Crystal record: Na3LuCl6 (R3)

The starting structure is a guess, made by putting other elements into another crystal's structure, and relaxing or resizing it with learned potentials.

Method
Structure relaxed by HSE06 in our DFT code. Relaxed separately: r2SCAN (our DFT code) and PBEsol+SOC (our DFT code).

Computing times, on virtual CPUs of a shared AMD EPYC server
Method | k-points | One run
HSE06 (our DFT code) | 4×4×4 | 1.7 min on 2 CPUs
HSE06 (VASP) | 3×3×3 | not given
r2SCAN (our DFT code) | 4×4×4 | 42 s on 1 CPU
PBEsol+SOC (our DFT code) | 4×4×4 | 94 s on 2 CPUs
SCAN (VASP) | 4×4×4 | not given
HLE17 (VASP) | 4×4×4 | not given
r2SCAN0 (VASP) | 3×3×3 | not given
HSE06+BSE (VASP) | 4×4×4 | not given
One run is the wall time to compute the 10-atom cell from scratch, at fixed geometry with those k-points, plus any analysis of its bands, orbitals and charges, which differs between methods. Semilocal runs correct the energies, forces and stresses of HSE06 (VASP) for a coarse k-mesh, and a single run's time leaves them out. The time of a method with +BSE in its name includes its semilocal bands and screening, but not the run whose gap it borrows.

Structure
The crystal is trigonal (R3). Its primitive cell in JSON:
{"lattice_angstrom": [[3.481, 2.0098, 6.2432], [-3.481, 2.0098, 6.2432], [0.0, -4.0196, 6.2432]], "species": ["Na", "Na", "Na", "Cl", "Cl", "Cl", "Cl", "Cl", "Cl", "Lu"], "fractional": [[0.0006, 0.0006, 0.0006], [0.7998, 0.7998, 0.7998], [0.5078, 0.5078, 0.5078], [0.9377, 0.2009, 0.5666], [0.2009, 0.5666, 0.9377], [0.5666, 0.9377, 0.2009], [0.4034, 0.0991, 0.6849], [0.0991, 0.6849, 0.4034], [0.6849, 0.4034, 0.0991], [0.3086, 0.3086, 0.3086]]}

Stability
At 0 K, the machine-learned potential PET-OMat-S finds no imaginary vibration in a supercell of 80 atoms.

Properties
Property | HSE06 | r2SCAN | PBEsol+SOC
Band gap (eV) | 6.80 | 6.23 | 5.33
Formation energy (eV/atom) | −2.161 | −2.300 | n/a
Volume per atom (Å³) | 26.21 | 25.50 | 25.33
Harmonic-mean electron mass (m_e) | 0.409 | n/a | 0.402

In HSE06 the gap is direct; the valence edge is mainly Cl p; the conduction edge is mainly Cl s and Na s. HLE17 in the program VASP disagrees on the harmonic-mean electron mass, giving 2.645 m_e. Local-orbital PBEsol in the program CP2K has no result, as its relaxation didn't settle in 14 steps.